Relaxed structures from a DFT study of CH3CH2CH2CH3 adsorbed on Ni/Si-terminated NiSi(111)

They can include metastable forms and reference structures, such as a clean host or a free molecule. Learned potentials proposed many of the starting structures, and made any amorphous part.

A slab (C4H10Ni42Si48), relaxed in rev-vdW-DF2 with the first 51 atoms held:
104
Lattice="12.2077 0 0 -3.6401 9.4845 0 0 0 25" pbc="T T F"
Si 10.925 0.632 6
Si 5.643 3.794 6
Si 0.36 6.955 6
Ni 10.224 2.833 6.214
Ni 4.942 5.995 6.214
Ni -0.341 9.156 6.214
Si 5.426 0.475 6.349
Si 0.144 3.637 6.349
Si 7.069 6.798 6.349
Si 1.746 1.488 6.425
Si 8.671 4.65 6.425
Si 3.389 7.811 6.425
Ni 3.874 2.291 6.56
Ni -1.409 5.453 6.56
Ni 5.516 8.614 6.56
Si 8.455 1.331 6.774
Si 3.172 4.492 6.774
Si -2.11 7.654 6.774
Ni 6.365 2.25 7.511
Ni 1.083 5.412 7.511
Ni 8.008 8.573 7.511
Ni -0.119 1.743 7.78
Ni 6.806 4.905 7.78
Ni 1.523 8.066 7.78
Si 9.998 2.662 8.517
Si 4.716 5.824 8.517
Si -0.567 8.985 8.517
Ni 2.372 1.702 8.731
Ni 9.297 4.863 8.731
Ni 4.015 8.025 8.731
Si 6.102 0.357 8.942
Si 4.499 2.505 8.866
Si 0.82 3.518 8.942
Si -0.783 5.667 8.866
Si 7.745 6.68 8.942
Si 6.142 8.828 8.866
Ni 8.229 1.16 9.077
Ni 2.947 4.321 9.077
Ni -2.336 7.483 9.077
Si 0.603 0.2 9.291
Si 7.528 3.361 9.291
Si 2.246 6.522 9.291
Ni 10.721 1.119 10.028
Ni 5.438 4.28 10.028
Ni 0.156 7.441 10.028
Ni 4.236 0.612 10.296
Ni -1.046 3.773 10.296
Ni 5.879 6.934 10.296
Si 2.147 1.531 11.033
Si 9.072 4.692 11.033
Si 3.789 7.854 11.033
Ni 6.725 0.555 11.227
Ni 1.44 3.716 11.228
Ni 8.366 6.878 11.225
Si 8.862 1.344 11.416
Si 3.577 4.503 11.414
Si -1.705 7.666 11.414
Si 5.17 2.364 11.491
Si -0.112 5.528 11.488
Si 6.813 8.688 11.488
Ni 0.382 0.004 11.572
Ni 7.305 3.163 11.569
Ni 2.023 6.327 11.573
Si -0.319 2.224 11.795
Si 6.608 5.385 11.793
Si 1.325 8.548 11.795
Ni 4.48 6.299 12.541
Ni -0.8 9.461 12.542
Ni 9.76 3.14 12.553
Ni 3.285 2.616 12.859
Ni -1.997 5.779 12.856
Ni 4.926 8.941 12.857
Si 6.553 0.298 13.634
Si 1.274 3.454 13.635
Si 8.196 6.613 13.631
Ni 5.714 2.53 13.722
Ni 0.438 5.693 13.717
Ni 7.362 8.85 13.714
Si 0.93 0.04 13.935
Si 7.846 3.206 13.926
Si 2.573 6.368 13.936
Si 9.496 1.242 14.034
Ni -0.501 1.866 13.988
Si 4.209 4.408 14.034
Ni 6.419 5.03 13.986
Si -1.069 7.569 14.033
Ni 1.143 8.191 13.988
Si 4.194 0.908 14.239
Si -1.076 4.074 14.226
Si 5.838 7.234 14.227
H 9.206 6.689 16.283
H 9.171 4.121 16.363
H 7.124 5.504 16.962
H 7.221 8.103 16.991
C 8.868 6.718 17.338
C 8.777 4.176 17.396
H 8.76 8.903 17.367
H 8.139 3.293 17.551
C 8.017 5.48 17.615
C 8.134 8.029 17.604
H -2.417 6.674 17.944
H 9.643 4.094 18.072
H 7.639 5.52 18.652
H 7.832 8.106 18.66

A slab (C4H10Ni42Si48), relaxed in rev-vdW-DF2 with the first 51 atoms held:
104
Lattice="12.2077 0 0 -3.6401 9.4845 0 0 0 25" pbc="T T F"
Si 10.925 0.632 6
Si 5.643 3.794 6
Si 0.36 6.955 6
Ni 10.224 2.833 6.214
Ni 4.942 5.995 6.214
Ni -0.341 9.156 6.214
Si 5.426 0.475 6.349
Si 0.144 3.637 6.349
Si 7.069 6.798 6.349
Si 1.746 1.488 6.425
Si 8.671 4.65 6.425
Si 3.389 7.811 6.425
Ni 3.874 2.291 6.56
Ni -1.409 5.453 6.56
Ni 5.516 8.614 6.56
Si 8.455 1.331 6.774
Si 3.172 4.492 6.774
Si -2.11 7.654 6.774
Ni 6.365 2.25 7.511
Ni 1.083 5.412 7.511
Ni 8.008 8.573 7.511
Ni -0.119 1.743 7.78
Ni 6.806 4.905 7.78
Ni 1.523 8.066 7.78
Si 9.998 2.662 8.517
Si 4.716 5.824 8.517
Si -0.567 8.985 8.517
Ni 2.372 1.702 8.731
Ni 9.297 4.863 8.731
Ni 4.015 8.025 8.731
Si 6.102 0.357 8.942
Si 4.499 2.505 8.866
Si 0.82 3.518 8.942
Si -0.783 5.667 8.866
Si 7.745 6.68 8.942
Si 6.142 8.828 8.866
Ni 8.229 1.16 9.077
Ni 2.947 4.321 9.077
Ni -2.336 7.483 9.077
Si 0.603 0.2 9.291
Si 7.528 3.361 9.291
Si 2.246 6.522 9.291
Ni 10.721 1.119 10.028
Ni 5.438 4.28 10.028
Ni 0.156 7.441 10.028
Ni 4.236 0.612 10.296
Ni -1.046 3.773 10.296
Ni 5.879 6.934 10.296
Si 2.147 1.531 11.033
Si 9.072 4.692 11.033
Si 3.789 7.854 11.033
Ni 6.723 0.556 11.228
Ni 1.441 3.716 11.224
Ni 8.367 6.878 11.227
Si 8.861 1.343 11.415
Si 3.578 4.505 11.414
Si -1.703 7.666 11.415
Si 5.171 2.367 11.488
Si -0.111 5.526 11.49
Si 6.812 8.687 11.49
Ni 0.38 0.002 11.566
Ni 7.306 3.166 11.573
Ni 2.024 6.327 11.573
Si -0.319 2.224 11.795
Si 6.607 5.387 11.796
Si 1.325 8.547 11.794
Ni 9.764 3.139 12.545
Ni 4.482 6.301 12.545
Ni -0.803 9.463 12.55
Ni 3.285 2.617 12.856
Ni -1.998 5.777 12.857
Ni 4.928 8.939 12.858
Si 6.558 0.291 13.636
Si 1.269 3.455 13.627
Si 8.197 6.622 13.635
Ni 5.722 2.531 13.716
Ni 0.436 5.69 13.718
Ni 7.359 8.854 13.72
Si 0.923 0.05 13.918
Si 7.857 3.209 13.937
Si 2.571 6.362 13.939
Si 9.493 1.246 14.033
Ni -0.505 1.871 13.988
Si 4.214 4.407 14.032
Ni 6.426 5.03 13.988
Si -1.07 7.564 14.028
Ni 1.141 8.189 13.987
Si 4.208 0.912 14.223
Si -1.087 4.075 14.24
Si 5.84 7.233 14.239
H 2.308 0.751 16.301
H 2.245 3.31 16.326
H 0.198 1.92 16.913
H -3.33 8.817 16.999
C 1.829 3.275 17.349
C 1.944 0.734 17.352
H -1.783 8.034 17.4
H 1.178 4.154 17.47
C 1.077 1.969 17.584
C -2.423 8.903 17.619
H 2.855 0.796 17.974
H 2.676 3.38 18.045
H 0.677 1.946 18.613
H -2.734 8.834 18.673

A slab (C4H10Ni42Si48), relaxed in rev-vdW-DF2 with the first 51 atoms held:
104
Lattice="12.2077 0 0 -3.6401 9.4845 0 0 0 25" pbc="T T F"
Si 10.925 0.632 6
Si 5.643 3.794 6
Si 0.36 6.955 6
Ni 10.224 2.833 6.214
Ni 4.942 5.995 6.214
Ni -0.341 9.156 6.214
Si 5.426 0.475 6.349
Si 0.144 3.637 6.349
Si 7.069 6.798 6.349
Si 1.746 1.488 6.425
Si 8.671 4.65 6.425
Si 3.389 7.811 6.425
Ni 3.874 2.291 6.56
Ni -1.409 5.453 6.56
Ni 5.516 8.614 6.56
Si 8.455 1.331 6.774
Si 3.172 4.492 6.774
Si -2.11 7.654 6.774
Ni 6.365 2.25 7.511
Ni 1.083 5.412 7.511
Ni 8.008 8.573 7.511
Ni -0.119 1.743 7.78
Ni 6.806 4.905 7.78
Ni 1.523 8.066 7.78
Si 9.998 2.662 8.517
Si 4.716 5.824 8.517
Si -0.567 8.985 8.517
Ni 2.372 1.702 8.731
Ni 9.297 4.863 8.731
Ni 4.015 8.025 8.731
Si 6.102 0.357 8.942
Si 4.499 2.505 8.866
Si 0.82 3.518 8.942
Si -0.783 5.667 8.866
Si 7.745 6.68 8.942
Si 6.142 8.828 8.866
Ni 8.229 1.16 9.077
Ni 2.947 4.321 9.077
Ni -2.336 7.483 9.077
Si 0.603 0.2 9.291
Si 7.528 3.361 9.291
Si 2.246 6.522 9.291
Ni 10.721 1.119 10.028
Ni 5.438 4.28 10.028
Ni 0.156 7.441 10.028
Ni 4.236 0.612 10.296
Ni -1.046 3.773 10.296
Ni 5.879 6.934 10.296
Si 2.147 1.531 11.033
Si 9.072 4.692 11.033
Si 3.789 7.854 11.033
Ni 6.723 0.555 11.225
Ni 1.442 3.716 11.227
Ni 8.366 6.878 11.227
Si 8.86 1.342 11.414
Si 3.579 4.504 11.416
Si -1.705 7.665 11.414
Si 5.171 2.365 11.49
Si -0.113 5.526 11.49
Si 6.814 8.688 11.489
Ni 0.381 0.004 11.573
Ni 7.306 3.165 11.572
Ni 2.023 6.325 11.57
Si -0.318 2.224 11.795
Si 6.607 5.386 11.794
Si 1.325 8.547 11.793
Ni 9.765 3.138 12.542
Ni 4.479 6.3 12.548
Ni -0.803 9.46 12.543
Ni 3.284 2.617 12.86
Ni -1.998 5.777 12.859
Ni 4.928 8.939 12.856
Si 6.553 0.289 13.63
Si 1.27 3.456 13.634
Si 8.197 6.615 13.634
Ni 5.719 2.526 13.717
Ni 0.433 5.689 13.72
Ni 7.361 8.852 13.719
Si 0.929 0.044 13.937
Si 7.856 3.203 13.934
Si 2.567 6.366 13.928
Si 9.494 1.245 14.034
Ni -0.502 1.867 13.988
Si 4.213 4.405 14.036
Ni 6.425 5.027 13.987
Si -1.072 7.568 14.033
Ni 1.138 8.189 13.984
Si 4.196 0.908 14.231
Si -1.087 4.07 14.236
Si 5.845 7.232 14.228
H 3.789 9.434 16.249
H 6.294 2.239 16.703
H 2.666 7.258 16.916
H 4.441 7.141 17.018
H 5.166 0.05 17.29
C 3.648 9.161 17.314
C 3.555 7.643 17.442
C 6.16 1.919 17.75
H 8.189 0.046 17.837
C 6.054 0.4 17.849
H 5.258 2.418 18.135
H 7.023 2.296 18.322
H 3.473 7.338 18.497
H 5.887 0.103 18.9

A slab (C4H10Ni42Si48), relaxed in rev-vdW-DF2 with the first 51 atoms held:
104
Lattice="12.2077 0 0 -3.6401 9.4845 0 0 0 25" pbc="T T F"
Si 10.925 0.632 6
Si 5.643 3.794 6
Si 0.36 6.955 6
Ni 10.224 2.833 6.214
Ni 4.942 5.995 6.214
Ni -0.341 9.156 6.214
Si 5.426 0.475 6.349
Si 0.144 3.637 6.349
Si 7.069 6.798 6.349
Si 1.746 1.488 6.425
Si 8.671 4.65 6.425
Si 3.389 7.811 6.425
Ni 3.874 2.291 6.56
Ni -1.409 5.453 6.56
Ni 5.516 8.614 6.56
Si 8.455 1.331 6.774
Si 3.172 4.492 6.774
Si -2.11 7.654 6.774
Ni 6.365 2.25 7.511
Ni 1.083 5.412 7.511
Ni 8.008 8.573 7.511
Ni -0.119 1.743 7.78
Ni 6.806 4.905 7.78
Ni 1.523 8.066 7.78
Si 9.998 2.662 8.517
Si 4.716 5.824 8.517
Si -0.567 8.985 8.517
Ni 2.372 1.702 8.731
Ni 9.297 4.863 8.731
Ni 4.015 8.025 8.731
Si 6.102 0.357 8.942
Si 4.499 2.505 8.866
Si 0.82 3.518 8.942
Si -0.783 5.667 8.866
Si 7.745 6.68 8.942
Si 6.142 8.828 8.866
Ni 8.229 1.16 9.077
Ni 2.947 4.321 9.077
Ni -2.336 7.483 9.077
Si 0.603 0.2 9.291
Si 7.528 3.361 9.291
Si 2.246 6.522 9.291
Ni 10.721 1.119 10.028
Ni 5.438 4.28 10.028
Ni 0.156 7.441 10.028
Ni 4.236 0.612 10.296
Ni -1.046 3.773 10.296
Ni 5.879 6.934 10.296
Si 2.147 1.531 11.033
Si 9.072 4.692 11.033
Si 3.789 7.854 11.033
Ni 6.725 0.554 11.226
Ni 1.441 3.717 11.23
Ni 8.366 6.878 11.225
Si 8.861 1.343 11.416
Si 3.578 4.504 11.414
Si -1.705 7.667 11.412
Si 5.171 2.364 11.49
Si -0.111 5.529 11.485
Si 6.812 8.687 11.49
Ni 0.38 0.003 11.57
Ni 7.306 3.164 11.571
Ni 2.025 6.327 11.573
Si -0.318 2.224 11.794
Si 6.607 5.386 11.794
Si 1.325 8.548 11.794
Ni 9.759 3.139 12.55
Ni 4.482 6.3 12.544
Ni -0.8 9.463 12.544
Ni 3.287 2.614 12.858
Ni -1.997 5.778 12.856
Ni 4.927 8.939 12.86
Si 6.552 0.295 13.633
Si 1.278 3.448 13.638
Si 8.196 6.614 13.63
Ni 5.715 2.528 13.72
Ni 0.442 5.688 13.713
Ni 7.361 8.852 13.717
Si 0.928 0.043 13.927
Si 7.848 3.201 13.934
Si 2.575 6.37 13.937
Si 9.495 1.242 14.036
Ni -0.502 1.865 13.987
Si 4.213 4.407 14.031
Ni 6.423 5.028 13.986
Si -1.069 7.566 14.023
Ni 1.142 8.189 13.987
Si 4.197 0.908 14.241
Si -1.073 4.07 14.212
Si 5.842 7.232 14.238
H 9.067 4.776 16.371
H 8.743 7.326 16.409
H -1.22 6.334 16.929
H -1.539 8.884 16.997
C 9.483 4.845 17.392
C 9.161 7.371 17.433
H 0.522 0.072 17.466
H 10.199 4.02 17.521
C -2.074 6.207 17.622
C -2.408 8.738 17.661
H 8.646 4.679 18.09
H 8.298 7.241 18.11
H -1.646 6.251 18.639
H -2.049 8.841 18.697

A slab (C4H10Ni42Si48), relaxed in rev-vdW-DF2 with the first 51 atoms held:
104
Lattice="12.2077 0 0 -3.6401 9.4845 0 0 0 25" pbc="T T F"
Si 10.925 0.632 6
Si 5.643 3.794 6
Si 0.36 6.955 6
Ni 10.224 2.833 6.214
Ni 4.942 5.995 6.214
Ni -0.341 9.156 6.214
Si 5.426 0.475 6.349
Si 0.144 3.637 6.349
Si 7.069 6.798 6.349
Si 1.746 1.488 6.425
Si 8.671 4.65 6.425
Si 3.389 7.811 6.425
Ni 3.874 2.291 6.56
Ni -1.409 5.453 6.56
Ni 5.516 8.614 6.56
Si 8.455 1.331 6.774
Si 3.172 4.492 6.774
Si -2.11 7.654 6.774
Ni 6.365 2.25 7.511
Ni 1.083 5.412 7.511
Ni 8.008 8.573 7.511
Ni -0.119 1.743 7.78
Ni 6.806 4.905 7.78
Ni 1.523 8.066 7.78
Si 9.998 2.662 8.517
Si 4.716 5.824 8.517
Si -0.567 8.985 8.517
Ni 2.372 1.702 8.731
Ni 9.297 4.863 8.731
Ni 4.015 8.025 8.731
Si 6.102 0.357 8.942
Si 4.499 2.505 8.866
Si 0.82 3.518 8.942
Si -0.783 5.667 8.866
Si 7.745 6.68 8.942
Si 6.142 8.828 8.866
Ni 8.229 1.16 9.077
Ni 2.947 4.321 9.077
Ni -2.336 7.483 9.077
Si 0.603 0.2 9.291
Si 7.528 3.361 9.291
Si 2.246 6.522 9.291
Ni 10.721 1.119 10.028
Ni 5.438 4.28 10.028
Ni 0.156 7.441 10.028
Ni 4.236 0.612 10.296
Ni -1.046 3.773 10.296
Ni 5.879 6.934 10.296
Si 2.147 1.531 11.033
Si 9.072 4.692 11.033
Si 3.789 7.854 11.033
Ni 6.725 0.555 11.227
Ni 1.44 3.717 11.228
Ni 8.366 6.878 11.225
Si 8.862 1.344 11.417
Si 3.577 4.503 11.414
Si -1.705 7.666 11.414
Si 5.171 2.364 11.491
Si -0.112 5.528 11.487
Si 6.813 8.689 11.487
Ni 0.382 0.004 11.572
Ni 7.305 3.163 11.569
Ni 2.024 6.327 11.573
Si -0.319 2.224 11.794
Si 6.608 5.385 11.794
Si 1.325 8.548 11.795
Ni 4.481 6.298 12.541
Ni -0.8 9.461 12.542
Ni 9.76 3.14 12.553
Ni 3.286 2.615 12.859
Ni -1.997 5.779 12.856
Ni 4.927 8.94 12.857
Si 6.554 0.297 13.634
Si 1.276 3.452 13.636
Si 8.197 6.613 13.632
Ni 5.714 2.529 13.722
Ni 0.44 5.691 13.716
Ni 7.363 8.85 13.712
Si 0.93 0.038 13.936
Si 7.846 3.204 13.928
Si 2.575 6.367 13.936
Si 9.497 1.241 14.035
Ni -0.5 1.864 13.987
Si 4.211 4.407 14.034
Ni 6.42 5.029 13.987
Si -1.068 7.568 14.034
Ni 1.144 8.19 13.988
Si 4.195 0.907 14.238
Si -1.074 4.072 14.221
Si 5.839 7.233 14.226
H 9.242 4.176 16.342
H 9.083 6.74 16.279
H 7.117 5.395 17.005
H 7.007 7.987 17.048
C 8.77 6.74 17.343
C 8.88 4.199 17.388
H 8.489 8.909 17.376
H 8.319 3.267 17.561
C 8.026 5.438 17.635
C 7.943 7.989 17.632
H -2.499 6.767 17.925
H 9.771 4.186 18.035
H 7.674 5.444 18.681
H 7.668 8.042 18.697
